Relaxed surfaces of Y4Ag2Sb (I-42d)

Miller indices refer to the conventional cell with roughly a = 8.9 Å, c = 8.9 Å. A slab's termination, or an adsorbate's site, needn't be the most stable one. Unless it was free, the lattice is the bulk crystal's, which may come from another functional.

A (101) slab (16 Ag, 8 Sb and 32 Y atoms), relaxed in r2SCAN+rVV10 with the first 18 atoms held:
56
Lattice="7.8555 0 0 2.9854 14.9372 0 0 0 27.997" pbc="T T F"
Y 8.82 5.741 12.338
Y 6.385 13.209 12.338
Y 2.259 2.031 12.382
Y 7.679 9.5 12.382
Y 4.893 4.181 13.206
Sb 5.971 7.069 13.205
Y 2.458 11.65 13.206
Sb 3.536 14.538 13.205
Ag 4.568 1.005 13.999
Ag 2.133 8.474 13.999
Y 7.487 2.298 14.791
Sb 2.043 4.219 14.792
Y 5.052 9.767 14.791
Sb 7.463 11.687 14.792
Y 3.824 6.596 15.615
Y 9.245 14.065 15.615
Y 7.752 6.516 15.66
Y 5.317 13.985 15.66
Ag 7.193 4.759 7.654
Sb 6.867 0.655 8.294
Sb 4.38 8.134 8.341
Y 2.087 6.207 8.67
Y 7.609 13.701 8.732
Y 4.896 2.909 9.044
Y 0.932 2.777 9.231
Y 2.323 10.306 9.169
Y 6.367 10.184 9.271
Y 6.135 6.178 10.016
Y 3.693 13.696 10.047
Ag 3.141 0.679 10.116
Ag 8.522 8.064 10.167
Ag 3.212 4.547 10.724
Ag 8.681 12.104 10.794
Ag 4.603 11.021 11.354
Ag 7.127 3.487 11.477
Y 6.014 0.752 11.559
Y 3.584 8.206 11.575
Y 3.878 2.311 16.444
Y 9.289 9.765 16.416
Ag 6.135 4.198 16.512
Ag 3.794 11.626 16.655
Ag 6.043 8.324 17.231
Ag 0.434 0.844 17.255
Ag 2.21 6.939 17.836
Y 6.645 11.582 17.947
Ag 7.668 14.498 17.877
Y 1.104 4.091 17.981
Y 10.292 13.045 18.743
Y 4.963 5.558 18.751
Y 3.843 9.222 18.785
Y 6.244 1.902 19.009
Y 2.392 0.385 19.247
Y 7.873 7.716 19.349
Sb 3.489 3.105 19.683
Sb 9.001 10.493 19.667
Ag 7.323 4.665 20.363

A (101) slab (8 Ag, 4 Sb and 16 Y atoms), relaxed in r2SCAN+rVV10 with the first 11 atoms held:
28
Lattice="7.8555 0 0 2.4351 7.4686 0 0 0 27.2045" pbc="T T F"
Ag 4.388 0.334 11.593
Y 9.132 5.888 11.572
Y 2.697 2.697 12.338
Y 6.624 2.777 12.382
Sb 0.55 0.399 13.205
Y 5.397 5.948 13.206
Ag 8.316 4.655 13.999
Y 5.556 0.362 14.791
Sb 4.478 3.25 14.792
Y 2.77 5.681 15.615
Y 1.628 1.922 15.66
Ag 3.172 0.772 7.671
Sb 9.407 6.642 8.36
Y 2.613 3.844 8.651
Y 6.635 5.5 9.16
Y 5.52 1.655 9.28
Y 1.487 0.279 10.032
Ag 8.226 3.143 10.144
Ag 4.487 4.439 10.744
Y 6.862 4.399 16.42
Ag 5.854 7.213 16.656
Ag 7.178 0.833 17.216
Ag 1.907 4.264 17.846
Y 4.325 2.437 17.959
Y 4.033 6.437 18.712
Y 8.099 6.512 18.842
Y 8.205 2.457 19.286
Sb 5.996 4.398 19.701

A (103) slab (16 Ag, 8 Sb and 32 Y atoms), relaxed in r2SCAN+rVV10 with the first 24 atoms held:
56
Lattice="9.2283 0 0 4.6141 14.5169 0 0 0 25.7959" pbc="T T F"
Y 4.015 2.557 10.795
Y 8.63 6.008 10.811
Y 6.258 9.753 10.815
Ag 12.725 11.541 10.803
Y 6.258 13.329 10.791
Ag 6.921 3.217 11.14
Y 2.971 8.611 11.176
Sb 9.228 14.07 11.151
Y 9.827 2.874 11.801
Ag 5.732 7.141 12.193
Y 9.827 11.408 12.585
Sb 9.228 0.212 13.236
Y 2.971 5.671 13.211
Ag 6.921 11.066 13.247
Y 6.258 0.954 13.595
Ag 3.497 2.741 13.583
Y 6.258 4.529 13.571
Y 8.63 8.274 13.576
Y 4.015 11.726 13.591
Sb 9.228 5.271 13.931
Ag 11.535 8.934 13.92
Y 7.585 14.329 13.956
Y 5.213 8.592 14.581
Ag 10.346 12.859 14.973
Sb 4.279 3.17 7.688
Ag 11.741 14.063 7.694
Ag 8.273 5.57 8.004
Y 7.373 8.493 7.989
Y 4.894 12.034 8.032
Y 3.948 0.038 8.153
Y 10.787 7.318 8.216
Y 7.151 2.735 8.332
Sb 4.189 8.954 8.253
Y 1.389 3.491 8.39
Ag 0.596 0.663 8.707
Ag 7.664 11.536 8.698
Y 10.586 11.367 8.787
Y 5.106 5.88 9.494
Ag 2.305 5.34 10.413
Sb 9.263 9.07 10.428
Y 12.15 14.472 10.442
Y 9.989 2.644 15.208
Y 7.669 11.305 15.916
Ag 7.078 2.196 16.192
Y 11.067 6.551 16.245
Y 4.169 3.285 16.26
Y 11.06 10.393 16.323
Y 13.392 13.949 16.259
Sb 4.965 6.184 16.482
Ag 8.761 8.415 16.5
Ag 2.324 0.768 16.783
Y 7.879 5.195 16.767
Sb 4.765 10.899 16.841
Y 9.733 14.496 17.061
Ag 1.356 3.783 17.706
Y 6.36 8.529 17.895

A (001) slab (24 Ag, 12 Sb and 48 Y atoms), relaxed in r2SCAN+rVV10 with the first 30 atoms held:
84
Lattice="9.2283 0 0 0 18.4566 0 0 0 28.421" pbc="T T F"
Sb 4.614 4.614 12.024
Sb 4.614 13.842 12.024
Y 5.213 1.643 12.59
Y 4.015 7.585 12.59
Y 5.213 10.872 12.59
Y 4.015 16.813 12.59
Ag 2.307 1.118 13.117
Ag 6.921 8.111 13.117
Ag 2.307 10.346 13.117
Ag 6.921 17.339 13.117
Y 8.63 1.643 13.644
Y 0.599 7.585 13.644
Y 8.63 10.872 13.644
Y 0.599 16.813 13.644
Sb 0 4.614 14.21
Sb 0 13.842 14.21
Y 2.971 4.015 14.777
Y 6.258 5.213 14.777
Y 2.971 13.244 14.777
Y 6.258 14.441 14.777
Ag 5.732 2.307 15.304
Ag 3.497 6.921 15.304
Ag 5.732 11.535 15.304
Ag 3.497 16.15 15.304
Y 2.971 0.599 15.831
Y 6.258 8.63 15.831
Y 2.971 9.827 15.831
Y 6.258 17.858 15.831
Sb 0 0 16.397
Sb 0 9.228 16.397
Sb 9.208 0.021 7.729
Y 0.392 6.456 8.348
Y 0.367 15.576 8.337
Y 8.852 2.925 8.351
Y 8.842 12.035 8.36
Ag 2.364 4.047 8.556
Ag 6.885 5.336 8.56
Ag 2.342 13.169 8.561
Ag 6.858 14.435 8.552
Y 5.162 2.957 9.368
Y 4.08 6.311 9.395
Y 5.141 12.161 9.391
Y 4.07 15.524 9.382
Sb 4.611 9.235 9.805
Sb 4.593 0.021 9.875
Y 1.667 0.521 10.285
Y 7.518 17.942 10.278
Y 7.527 8.723 10.371
Y 1.694 9.734 10.38
Ag 1.164 6.897 10.931
Ag 8.059 11.56 10.934
Ag 8.038 2.36 10.959
Ag 1.182 16.096 10.954
Y 1.643 3.971 11.382
Y 7.576 5.287 11.366
Y 1.649 13.175 11.371
Y 7.585 14.499 11.368
Y 8.615 2.974 17.036
Y 0.637 6.264 17.046
Y 0.67 15.485 17.042
Y 8.543 12.191 17.06
Ag 2.329 3.458 17.498
Ag 6.933 5.764 17.495
Ag 2.261 12.649 17.457
Ag 6.965 15.021 17.464
Y 5.159 2.908 18.041
Y 4.094 6.268 18.028
Y 5.129 12.119 18.177
Y 4.091 15.521 18.172
Sb 4.62 0.004 18.584
Sb 4.585 9.18 18.582
Y 1.688 0.56 19.024
Y 7.53 8.656 19.018
Y 7.555 17.931 19.042
Y 1.654 9.74 19.052
Ag 0.668 16.21 19.845
Ag 8.585 2.255 19.854
Ag 0.619 6.96 19.873
Ag 8.521 11.472 19.859
Y 1.715 4.231 20.05
Y 7.502 4.979 20.057
Y 1.727 13.411 20.074
Y 7.438 14.273 20.094
Sb 4.586 13.811 20.739

A (112) slab (12 Ag, 6 Sb and 24 Y atoms), relaxed in r2SCAN+rVV10 with the first 14 atoms held:
42
Lattice="7.8555 0 0 0 13.0508 0 0 0 25.2862" pbc="T T F"
Ag 7.003 0.841 11.283
Ag 3.075 8.947 11.283
Y 4.767 11.374 11.782
Y 0.839 11.465 11.782
Y 7.328 4.001 12.136
Y 3.4 5.787 12.136
Y 2.066 1.585 12.605
Y 5.994 8.203 12.605
Sb 4.478 3.263 13.54
Sb 0.55 6.525 13.54
Y 6.187 0.739 14.003
Y 2.259 9.049 14.003
Ag 7.098 10.629 13.98
Ag 3.171 12.21 13.98
Ag 5.851 2.448 7.715
Ag 1.924 7.34 7.715
Y 3.502 4.849 8.206
Y 7.43 4.939 8.206
Y 1.904 10.369 8.668
Y 5.831 12.47 8.668
Y 0.717 1.711 9.109
Y 4.644 8.077 9.109
Sb 6.931 9.877 9.829
Sb 3.003 12.962 9.829
Ag 1.744 4.125 10.287
Ag 5.672 5.663 10.287
Y 4.707 2.478 10.382
Y 0.78 7.31 10.382
Ag 0.708 2.23 15.104
Ag 4.636 7.558 15.104
Y 2.226 4.745 15.406
Y 6.154 5.043 15.406
Y 4.839 10.795 15.903
Y 0.911 12.044 15.903
Y 3.557 1.58 16.133
Y 7.485 8.208 16.133
Sb 6.15 0.223 17.172
Sb 2.222 9.565 17.172
Ag 4.525 4.057 17.569
Ag 0.597 5.731 17.569
Y 7.565 2.82 17.685
Y 3.637 6.968 17.685

A (111) slab (16 Ag, 8 Sb and 32 Y atoms), relaxed in r2SCAN+rVV10 with the first 21 atoms held:
56
Lattice="12.7152 0 0 6.0176 11.2011 0 0 0 25.5275" pbc="T T F"
Y 7.522 1.557 11.218
Y 4.152 4.437 11.216
Y 13.01 3.117 11.291
Y 4.898 8.685 11.34
Ag 12.133 6.275 11.573
Ag 8.143 7.691 11.614
Sb 11.211 10.505 11.593
Y 10.727 0.658 12.524
Y 9.784 4.99 12.525
Y 13.756 9.086 12.599
Y 8.124 10.507 12.647
Ag 2.767 2.634 12.921
Sb 6.698 4.005 12.901
Ag 16.123 6.819 12.88
Y 13.879 5.358 13.833
Y 10.51 8.238 13.831
Y 6.652 6.919 13.907
Y 5.238 1.285 13.955
Ag 8.483 0.291 14.229
Sb 11.551 3.105 14.208
Ag 5.775 10.076 14.188
Ag 9.334 6.916 7.626
Sb 12.372 7.699 7.568
Ag 9.826 9.772 7.766
Y 11.567 4.971 8.702
Y 12.666 10.495 8.733
Y 7.126 8.677 8.802
Y 10.46 0.925 8.895
Ag 5.856 2.511 9.045
Sb 4.873 6.547 9.005
Ag 14.694 3.936 9.089
Y 14.545 7.043 9.732
Y 3.352 1.007 9.77
Y 7.589 5.234 9.774
Y 10.391 8.007 10.083
Sb 0.337 0.112 10.181
Ag 9.909 3.216 10.319
Ag 15.108 10.166 10.37
Y 1.378 1.55 15.094
Y 16.138 8.755 15.059
Y 8.492 3.144 15.162
Y 4.291 4.434 15.213
Sb 13.061 7.831 15.508
Ag 9.099 6.406 15.678
Ag 9.78 10.535 15.71
Y 10.859 0.842 16.239
Y 7.3 9.207 16.493
Y 13.017 10.81 16.522
Y 11.497 4.88 16.668
Ag 6.257 2.595 16.784
Ag 14.437 3.756 16.844
Sb 5.036 7.072 17.03
Y 10.669 8.202 17.443
Y 14.737 6.487 17.539
Y 3.756 1.506 17.551
Y 7.375 5.347 17.624
